Relaxed structures from a DFT study of these cases:
- the reaction La* + 3 F* → La vacancy + LaF3(g) at a top La atom (originally bonded to 9 F) on LaF3(0001)
- the reaction La* + 3 F* + 2 THF(g) → La vacancy + LaF3(THF)2(g) at a top La atom (originally bonded to 9 F) on LaF3(0001)
- the etch reaction LaF3(s) + 2 THF(g) → LaF3(THF)2(g) of bulk LaF3 (P-3c1)
- a top La atom (originally bonded to 9 F) carrying 1 THF on LaF3(0001)

They can include metastable forms and reference structures, such as a clean host or a free molecule. Learned potentials proposed many of the starting structures, and made any amorphous part.

A molecule (C8F3H16LaO2), relaxed in r2SCAN+rVV10:
30
C8F3H16LaO2
La -0.976 1.208 -0.774
F -2.04 2.79 -1.753
F -0.96 -0.794 -1.639
F 0.063 1.617 1.099
O -2.632 0.082 0.861
C -3.09 -1.275 0.654
C -2.434 -2.111 1.764
C -1.801 -1.065 2.706
C -2.47 0.232 2.287
H -2.788 -1.56 -0.352
H -4.181 -1.279 0.735
H -3.18 -2.716 2.28
H -1.681 -2.785 1.358
H -1.959 -1.293 3.759
H -0.728 -0.982 2.529
H -3.461 0.35 2.74
H -1.864 1.119 2.456
O 1.43 1.244 -1.71
C 2.529 1.815 -0.938
C 3.728 0.893 -1.167
C 3.088 -0.392 -1.698
C 1.938 0.154 -2.516
H 2.703 2.832 -1.295
H 2.197 1.845 0.1
H 4.398 1.314 -1.918
H 4.299 0.739 -0.253
H 2.7 -1.002 -0.88
H 3.776 -0.997 -2.289
H 1.113 -0.539 -2.67
H 2.282 0.556 -3.476

A molecule (C8F3H16LaO2), relaxed in r2SCAN+rVV10:
30
C8F3H16LaO2
La -1.201 -1.513 -0.301
F -1.142 -1.364 -2.449
F -0.513 -3.44 0.406
F -3.004 -0.793 0.64
O 1.033 -0.856 0.85
C 2.018 -0.422 -0.131
C 3.294 -1.198 0.18
C 2.775 -2.413 0.951
C 1.655 -1.801 1.761
H 2.127 0.659 -0.052
H 1.626 -0.655 -1.127
H 3.84 -1.461 -0.725
H 3.954 -0.603 0.815
H 2.36 -3.164 0.275
H 3.538 -2.882 1.572
H 2.03 -1.248 2.629
H 0.889 -2.513 2.06
O -0.756 1.094 -0.558
C -1.244 1.85 0.572
C -2.641 2.357 0.181
C -2.77 1.99 -1.31
C -1.337 1.713 -1.726
H -1.25 1.183 1.434
H -0.547 2.672 0.761
H -3.413 1.866 0.77
H -2.713 3.434 0.337
H -3.23 2.779 -1.904
H -3.367 1.083 -1.422
H -0.788 2.639 -1.939
H -1.224 1.01 -2.549
